Relaxed structures: amorphous Si71B24Al5 oxynitride with 63% N

A learned potential made each cell by melting and quenching, and DFT then relaxed it at 0 K.

A cell of the glass, with its volume free (Al2B10N36O22Si29), relaxed in r2SCAN+rVV10:
99
Lattice="10.3195 0 0 0 10.3195 0 0 0 10.3195" pbc="T T T"
O 7.071 0.978 0.044
N 5.61 8.117 0.039
O 3.134 8.876 0.213
N 10.221 0.905 0.339
Si 6.929 4.171 0.274
N 3.067 4.697 0.359
Si 4.661 9.52 0.357
N 5.538 3.086 0.498
Si 9.497 9.626 0.507
O 9.029 6.87 0.672
Si 0.042 4.094 0.759
N 0.773 5.753 0.848
B 0.064 7.053 0.905
B 2.225 5.742 0.951
N 0.496 8.469 0.99
N 8.544 3.828 1.065
N 5.874 5.387 1.074
Si 4.488 4.259 1.258
Si 5.638 7.013 1.264
Si 1.986 9.219 1.338
Al 6.95 0.518 1.735
N 2.282 0.609 1.676
O 2.798 6.747 1.686
Si 0.794 1.423 1.757
N 8.465 9.761 1.85
N 1.014 3.154 1.907
N 5.195 10.133 1.86
B 3.474 7.66 2.448
Si 3.733 0.182 2.621
Si 8.11 3.359 2.747
N 4.871 7.444 2.7
N 2.851 8.89 2.849
N 7.019 2.003 2.936
N 3.744 4.244 2.929
N 10.18 0.881 3.102
B 9.137 10.19 3.058
Si 1.999 3.749 3.186
O 7.395 4.708 3.283
O 9.429 3.356 3.683
O 1.375 5.162 3.7
O 8.071 7.216 3.689
N 4.155 1.298 3.812
Si 5.784 1.933 4.147
B 7.757 8.477 4.164
Si 10.276 2.107 4.322
N 8.545 9.664 4.277
Si 4.634 4.747 4.379
Si 7.404 5.86 4.375
Si 5.236 7.677 4.38
N 1.665 2.605 4.461
O 1.458 7.54 4.58
O 5.534 3.463 4.719
N 5.698 6.049 4.725
O 6.509 8.603 4.699
Si 2.905 1.525 4.985
Si 1.607 6 5.033
O 2.069 0.096 5.056
Si 2.348 8.801 5.12
N 4.019 8.407 5.235
Si 8.053 0.453 5.494
N 6.4 0.999 5.49
N 9.315 1.658 5.61
O 3.234 5.44 5.556
O 8.263 5.575 5.699
N 3.909 2.097 6.233
O 0.556 5.707 6.191
Si 9.402 6.117 6.731
Si 5.287 1.094 6.792
O 2.207 8.519 6.8
B 9.436 1.181 6.961
O 9.195 7.704 6.984
Si 3.846 8.558 6.971
N 8.574 0.048 7.088
B 3.933 3.013 7.344
Si 3.832 5.604 7.317
N 4.842 4.229 7.401
N 4.219 10.181 7.437
O 6.755 8.669 7.62
N 4.459 7.115 7.707
Si 8.347 8.886 7.81
O 10.085 1.836 7.914
B 6 3.603 8.044
O 9.161 5.204 8.05
N 5.896 2.123 8.088
O 2.477 5.16 8.115
N 3.163 2.641 8.49
Si 3.288 0.867 8.623
B 7.924 5.35 8.641
Al 6.009 7.505 8.651
O 1.738 0.544 8.885
N 7.032 4.226 8.868
Si 2.357 3.952 9.249
N 7.528 6.596 9.169
Si 0.559 1.659 9.277
N 8.799 8.789 9.478
N 0.805 3.352 9.666
N 4.441 0.648 9.84
Si 5.763 1.695 9.788
B 8.455 7.442 9.876

A cell of the glass, with its volume free (Al2B10N38O21Si30), relaxed in r2SCAN+rVV10:
101
Lattice="10.2179 0 0 0 10.2179 0 0 0 10.2179" pbc="T T T"
N 0.086 2.881 0.074
Si 8.669 3.144 0.445
N 8.069 4.777 0.716
Si 9.604 8.942 0.675
B 6.078 7.066 0.849
N 5.262 8.359 0.795
N 8.645 0.183 0.94
N 5.088 5.754 0.854
Si 4.044 2.065 1.315
O 9.1 7.481 1.258
N 2.369 1.738 1.383
B 1.442 5.626 1.36
Si 2.182 8.314 1.508
N 0.801 9.256 1.612
O 4.928 0.778 1.716
O 1.872 6.776 1.979
N 8.322 2.799 2.105
O 1.362 4.488 2.137
Si 4.807 9.418 2.062
N 3.839 3.53 2.252
Si 4.878 4.867 2.299
O 6.841 7.03 2.316
Si 8.391 1.15 2.407
Si 2.15 3.097 2.406
Si 7.833 4.393 2.444
O 3.277 8.986 2.481
Si 8.549 7.191 2.765
Si 0.2 9.566 3.139
N 9.829 0.939 3.234
N 6.233 4.215 3.203
N 8.787 5.581 3.392
O 7.173 0.871 3.537
N 5.607 9.193 3.524
O 4.431 6.219 3.687
N 9.235 8.471 3.669
Al 5.812 7.427 3.754
N 1.799 2.541 3.991
B 6.327 0.017 4.15
Si 0.634 1.384 4.463
Si 5.5 3.315 4.548
N 1.18 9.842 4.541
N 4.397 1.82 4.735
N 4.061 4.223 4.888
B 3.819 5.607 4.882
O 6.985 7.365 5.001
Si 3.058 2.872 5.088
Si 9.351 5.582 5.057
B 4.395 0.53 5.375
N 0.57 4.741 5.519
Si 9.897 8.764 5.463
N 10.13 7.061 5.568
N 5.875 0.164 5.671
B 1.931 9.674 5.821
N 0.1 1.852 5.991
N 6.462 3.058 5.955
N 3.041 6.217 6.015
N 8.667 9.874 6.002
N 8.002 5.164 6.123
N 3.255 10.179 6.123
Si 1.275 6.208 6.23
B 7.68 3.743 6.418
Si 6.98 6.539 6.394
O 2.361 3.007 6.54
Si 0.739 3.364 6.506
O 5.488 5.942 6.529
N 0.968 9.146 6.734
Si 7.175 9.498 6.714
Si 5.983 1.644 6.86
Si 8.976 1.215 6.959
O 8.53 2.92 7.08
Si 4.135 5.966 7.431
N 7.139 7.91 7.478
N 7.198 0.768 7.7
N 4.467 1.817 7.696
Si 3.462 0.371 7.84
O 1.251 6.53 7.82
O 0.483 4.018 7.948
Si 0.652 9.698 8.316
N 9.572 0.615 8.491
O 4.476 9.521 8.549
N 4.373 4.653 8.587
N 2.022 0.452 8.732
Si 4.018 3.045 8.825
N 4.34 6.884 8.859
B 7.208 7.994 8.946
O 9.051 5.992 9.002
Si 0.296 6.72 9.119
O 2.402 3.097 9.293
Si 8.059 0.579 9.427
N 0.064 8.42 9.372
Si 0.983 4.015 9.46
O 7.419 9.233 9.466
Si 4.227 8.351 9.644
B 4.61 5.673 9.653
O 7.695 2.172 9.771
N 7.017 6.884 9.895
B 8.035 5.882 9.973
Al 1.421 1.594 10.064
O 4.755 2.532 10.165
N 1.13 5.582 10.175
O 2.71 8.408 10.211

A cell of the glass, with its volume free (Al2B10N36O22Si29), relaxed in r2SCAN+rVV10:
99
Lattice="10.2233 0 0 0 10.2233 0 0 0 10.2233" pbc="T T T"
Al 4.46 5.577 0.23
Si 7.394 5.185 0.584
Si 5.1 8.569 0.622
B 0.694 6.953 0.66
O 3 4.974 0.893
N 8.588 9.438 0.921
O 1.974 7.27 0.98
B 2.438 3.812 1.196
N 0.989 3.439 1.258
Si 1.652 1.839 1.428
N 5.848 1.892 1.425
N 3.209 2.542 1.394
O 8.699 4.786 1.425
N 5.885 5.29 1.418
O 9.938 7.029 1.598
N 6.342 8.79 1.804
O 8.732 2.288 1.939
N 3.94 8.512 1.852
B 7.802 8.94 1.929
Si 9.692 3.659 1.995
Si 4.39 1.919 2.416
Si 2.449 8.016 2.361
Si 7.206 2.093 2.531
O 1.096 8.857 2.817
O 1.301 1.359 2.939
Si 10.006 7.86 2.995
Si 5.112 9.074 2.978
Si 6.142 5.011 3.092
N 8.401 8.454 3.236
N 4.429 0.377 3.288
N 6.929 3.521 3.515
O 7.246 6.12 3.485
O 7.072 0.854 3.629
O 10.049 3.986 3.561
N 2.842 7.117 3.788
N 3.964 2.639 3.955
B 1.726 6.258 4.098
O 0.405 6.717 4.063
N 4.832 5.251 4.219
Si 7.264 7.562 4.174
N 5.524 8.044 4.312
B 0.887 3.975 4.425
N 2.03 4.876 4.422
Si 1.097 1.379 4.546
O 9.908 0.592 4.697
Si 3.646 4.108 4.686
Si 4.311 6.833 4.682
Si 4.024 1.095 4.765
B 7.65 3.537 4.794
Si 7.036 1.025 5.271
N 2.453 0.693 5.376
O 7.926 2.373 5.44
N 1.027 2.909 5.371
O 8.058 4.663 5.45
N 7.837 7.385 5.773
B 9.467 10.109 5.767
N 5.349 1.14 5.896
O 2.884 8.524 5.999
N 7.994 10.056 6.067
N 3.737 3.585 6.481
Si 8.117 5.87 6.457
N 3.872 6.434 6.498
N 0.255 9.508 6.635
Si 2.002 9.775 6.585
B 2.767 7.372 6.693
Si 1.924 3.241 6.828
Si 7.466 8.637 6.897
Si 5.018 2.282 7.184
B 3.513 4.961 7.383
O 6.697 5.805 7.445
N 6.482 3.055 7.481
O 1.685 7.247 7.48
O 5.979 8.453 7.475
N 1.98 4.766 7.612
N 9.38 5.941 7.564
N 1.695 1.971 7.867
Al 5.203 6.951 7.925
B 9.783 9.435 7.915
Si 0.839 5.958 8.052
O 2.719 9.888 8.06
Si 6.116 4.471 8.296
N 8.576 8.537 8.3
N 4.542 5.119 8.56
N 9.786 0.233 8.822
N 4.408 1.799 8.775
Si 7.792 2.681 8.791
N 9.425 2.893 8.803
Si 2.788 1.096 8.878
Si 0.361 1.734 8.943
Si 8.963 6.918 8.978
N 7.211 1.104 9.328
N 7.064 4.039 9.615
N 0.299 6.579 9.573
Si 8.369 10.056 9.68
O 4.9 7.301 9.786
Si 5.625 1.212 9.993
O 7.718 6.567 9.953
O 4.939 9.95 10.026
N 1.586 1.089 10.152

A cell of the glass, with its volume free (Al2B10N38O21Si30), relaxed in r2SCAN+rVV10:
101
Lattice="10.6433 0 0 0 10.6433 0 0 0 10.6433" pbc="T T T"
Al 5.542 5.735 0.009
Si 9.447 2.584 0.096
O 2.392 7.061 0.143
Si 6.685 1.292 0.228
N 5.049 1.932 0.295
N 1.533 4.284 0.309
N 9.494 4.327 0.329
O 6.698 4.478 0.465
Si 9.56 7.482 0.738
B 1.759 10.169 0.781
Si 3.956 0.78 1.029
N 2.342 0.743 1.114
Si 8.086 4.89 1.123
Si 0.24 4.862 1.211
O 9.263 9.035 1.217
N 8.15 6.621 1.259
N 0.18 6.57 1.424
O 5.529 6.855 1.423
O 7.248 0.514 1.571
Si 1.65 7.403 1.64
O 1.593 9.037 1.623
O 9.288 2.16 1.708
Si 8.199 9.931 2.097
Si 6.825 7.138 2.351
O 4.6 0.728 2.592
N 8.329 4.247 2.732
B 8.835 2.883 2.804
O 0.539 4.392 2.782
N 7.232 8.71 2.877
N 1.988 6.726 3.237
B 4.477 1.816 3.325
N 8.91 10.373 3.619
Si 0.656 5.662 3.816
O 9.827 6.398 3.88
N 4.343 2.885 4
Si 8.476 5.446 3.981
N 6.99 6.289 3.959
N 8.912 2.223 4.078
O 4.373 8.059 4.111
N 4.42 5.47 4.171
B 9.442 0.899 4.266
Si 3.356 6.739 4.268
Si 7.818 9.279 4.388
B 4.62 4.102 4.618
Si 5.791 5.901 5.213
N 6.405 9.924 5.196
N 10.35 0.796 5.406
Si 5.184 8.694 5.406
N 8.803 4.659 5.454
N 0.8 4.916 5.474
Si 8.531 2.983 5.571
O 8.582 8.547 5.65
O 2.513 0.819 5.674
N 5.452 4.285 5.864
B 10.176 4.293 5.883
N 2.735 6.772 5.931
Si 1.098 0.08 5.965
N 1.228 9.061 6.034
N 7.204 2.258 6.246
Si 6.644 0.615 6.308
N 5.695 7.274 6.322
N 3.939 9.371 6.317
B 10.526 1.749 6.526
N 5.075 1.279 6.604
N 9.996 3.024 6.582
Si 3.719 0.359 6.679
Si 1.483 5.885 6.716
B 0.217 8.311 6.718
Si 2.673 8.297 6.652
Si 5.72 2.907 6.838
O 0.236 6.993 6.928
Si 8.394 9.066 7.196
N 7.835 0.016 7.391
O 0.738 1.029 7.423
O 10.034 9.058 7.585
Si 5.961 7.564 8.07
O 7.541 8.072 8.103
O 3.105 0.237 8.244
N 2.366 8.176 8.343
O 5.397 3.077 8.423
N 1.74 5.584 8.457
N 4.955 8.836 8.793
Si 8.078 0.446 9.08
Al 1.549 1.158 9.113
O 5.924 6.337 9.054
Si 3.242 9.419 9.178
N 2.653 2.769 9.376
Si 1.476 7.09 9.371
Si 10.567 9.348 9.415
Si 2.571 4.606 9.636
N 9.442 10.437 9.637
B 5.476 9.775 9.704
Si 4.439 3.062 9.758
N 10.511 7.705 9.836
N 6.579 10.589 9.802
N 1.523 9.993 9.91
N 7.992 1.992 9.962
N 0.32 2.161 10.085
N 4.141 4.676 10.176
B 1.408 2.993 10.363
O 4.278 10.051 10.581

A cell of the glass, with its volume free (Al2B10N36O22Si29), relaxed in r2SCAN+rVV10:
99
Lattice="10.3933 0 0 0 10.3933 0 0 0 10.3933" pbc="T T T"
O 6.872 4.104 0.011
Al 2.545 4.873 0.28
O 6.848 7.623 0.313
Si 7.474 2.753 0.676
N 1.388 3.451 0.789
Si 4.529 1.348 0.884
N 1.501 0.918 0.998
O 4.184 4.651 0.954
B 1.979 2.259 1.1
N 9.541 7.23 1.096
N 6.139 1.765 1.217
Si 10.188 3.98 1.161
Si 9.792 8.839 1.343
N 4.038 10.158 1.361
N 8.913 2.879 1.624
O 3.359 2.283 1.827
O 4.777 7.03 1.758
Si 6.327 7.426 1.868
N 2.318 5.967 1.969
Si 3.97 5.706 2.187
N 0.808 9.018 2.425
O 8.605 9.246 2.408
Si 1.088 0.291 2.579
N 10.247 4.906 2.568
Al 9.076 6.307 2.618
O 6.137 8.887 2.607
N 7.205 6.243 2.763
Si 4.731 9.651 2.82
N 9.886 0.878 2.861
Si 6.293 1.687 2.912
B 9.392 2.247 2.863
B 8.686 0.091 2.969
Si 1.206 5.696 3.178
N 6.619 3.298 3.276
N 4.911 0.909 3.508
Si 3.459 1.794 3.534
N 7.525 0.7 3.584
Si 6.346 5.014 3.679
O 0.159 7.03 3.713
B 0.811 8.298 3.691
N 2.225 0.69 3.802
N 4.623 5.291 3.797
O 3.78 8.855 3.842
N 9.369 2.919 4.143
O 3.451 3.022 4.537
O 1.989 5.218 4.549
Si 7.711 3.132 4.589
N 1.402 8.76 4.928
Si 2.841 9.738 4.88
B 7.169 0.56 5.024
Si 3.469 4.61 4.958
N 7.352 4.702 5.048
B 10.112 2.656 5.257
N 7.306 1.855 5.659
N 6.569 9.798 5.719
B 0.822 8.922 6.257
N 3.674 10.092 6.289
N 0.213 2.478 6.426
N 6.399 6.641 6.517
Si 7.002 8.301 6.47
Si 7.496 5.231 6.603
O 8.613 8.285 6.558
O 0.455 10.174 6.601
N 3.647 4.699 6.686
O 9.063 5.752 6.753
Si 5.229 10.197 6.817
Si 10.305 1.124 7.345
Si 9.545 7.188 7.345
N 0.722 7.851 7.274
Si 7.28 2.02 7.358
N 5.754 1.185 7.747
N 7.176 3.835 7.67
B 3.02 5.612 7.681
Si 5.118 6.942 7.707
N 8.64 0.881 7.787
N 3.352 7.045 7.817
N 5.917 8.583 7.862
B 3.653 3.967 8.072
Si 1.908 7.798 8.557
B 4.816 1.792 8.663
N 4.73 3.247 8.744
O 0.752 1.221 8.758
N 2.674 4.738 8.772
O 5.594 5.832 8.831
O 9.064 7.098 8.889
Si 6.096 4.274 8.977
Si 8.477 0.385 9.453
N 2.108 9.294 9.494
O 1.166 6.752 9.629
Si 6.238 8.655 9.617
N 4.066 1.028 9.651
O 8.064 1.903 9.844
O 7.123 9.963 9.785
Si 0.945 0.147 9.945
O 4.641 8.57 9.861
Si 9.975 6.478 10.083
Si 3.622 9.773 10.144
O 9.756 4.877 10.245
N 9.768 9.91 10.309

A cell of the glass, with its volume free (Al2B10N36O22Si29), relaxed in r2SCAN+rVV10:
99
Lattice="10.4666 0 0 0 10.4666 0 0 0 10.4666" pbc="T T T"
Si 5.622 6.39 0.567
Si 7.75 0.493 0.669
B 8.413 6.57 0.707
B 2.751 1.729 0.898
N 7.164 9.326 0.918
N 9.402 0.719 0.975
B 5.315 1.77 1.125
Si 10.31 4.592 1.08
O 7.184 6.076 1.102
N 2.02 6.77 1.216
N 9.696 6.201 1.26
O 0.386 9.06 1.338
O 8.936 3.67 1.546
N 1.704 0.936 1.639
Si 0.45 7.466 1.596
N 6.457 1.09 1.674
N 3.979 1.57 1.697
Si 0.197 0.113 1.91
O 0.911 3.927 2.099
N 4.806 6.369 2.096
Si 6.289 9.941 2.269
Si 3.14 6.588 2.524
O 4.902 9.285 2.694
Si 2.811 1.212 2.977
Si 8.608 3.533 3.138
O 0.213 7.477 3.227
B 0.866 3.347 3.349
Al 5.606 5.216 3.363
N 9.992 0.168 3.531
O 7.551 4.834 3.535
N 2.826 7.925 3.649
O 7.239 9.941 3.578
N 2.112 2.605 3.706
O 4.761 3.7 3.664
N 2.7 5.401 3.683
Si 4.001 9.102 4.039
N 10.111 3.594 4.116
Si 3.219 3.822 4.141
Si 8.373 0.468 4.169
N 8.092 2.175 4.243
N 3.12 0.098 4.252
Si 1.245 7.904 4.376
B 10.202 9.976 4.805
N 5.901 6.06 4.962
Si 7.535 5.726 5.108
N 1.012 9.395 5.159
Si 2.301 5.728 5.346
B 2.149 10.314 5.349
Si 9.073 3.075 5.441
N 4.927 8.635 5.469
N 0.88 6.624 5.576
N 8.486 7.089 5.58
N 8.922 10.024 5.569
N 2.64 4.161 5.754
O 5.959 0.269 6.008
N 8.108 4.412 6.006
Si 4.945 6.976 5.988
O 3.38 6.643 6.102
O 4.045 2.181 6.316
B 5.857 9.379 6.258
Si 9.918 6.692 6.478
Si 8.338 8.662 6.5
O 2.363 0.312 6.593
Si 5.136 1.233 7.014
O 9.517 2.798 7.007
Si 3.082 3.274 7.062
N 6.763 8.733 7.298
N 9.713 8.177 7.507
Si 8.717 4.202 7.599
O 6.214 2.155 7.74
N 5.308 6.714 7.658
B 3.019 10.239 7.708
O 1.719 2.935 7.9
N 9.557 5.672 7.877
O 4.281 0.255 8.025
N 4.065 4.03 8.206
B 6.047 7.722 8.327
O 2.431 9.28 8.409
Si 4.276 5.684 8.58
Al 0.734 9.017 8.566
O 10.4 0.016 8.921
O 7.764 3.822 8.867
O 2.82 6.341 8.88
Si 9.552 7.095 8.925
Si 6.871 2.452 9.18
Si 1.362 3.241 9.459
N 7.912 1.193 9.58
N 0.576 7.483 9.591
Si 9.642 1.101 9.776
O 10.435 2.491 9.757
N 5.977 7.729 9.809
Si 4.276 3.562 9.866
Si 1.687 6.303 10.034
N 0.859 4.758 10.099
N 4.85 5.207 10.132
N 8.41 7.564 10.084
N 5.557 2.538 10.34
N 2.776 2.722 10.316
B 7.179 8.312 10.377
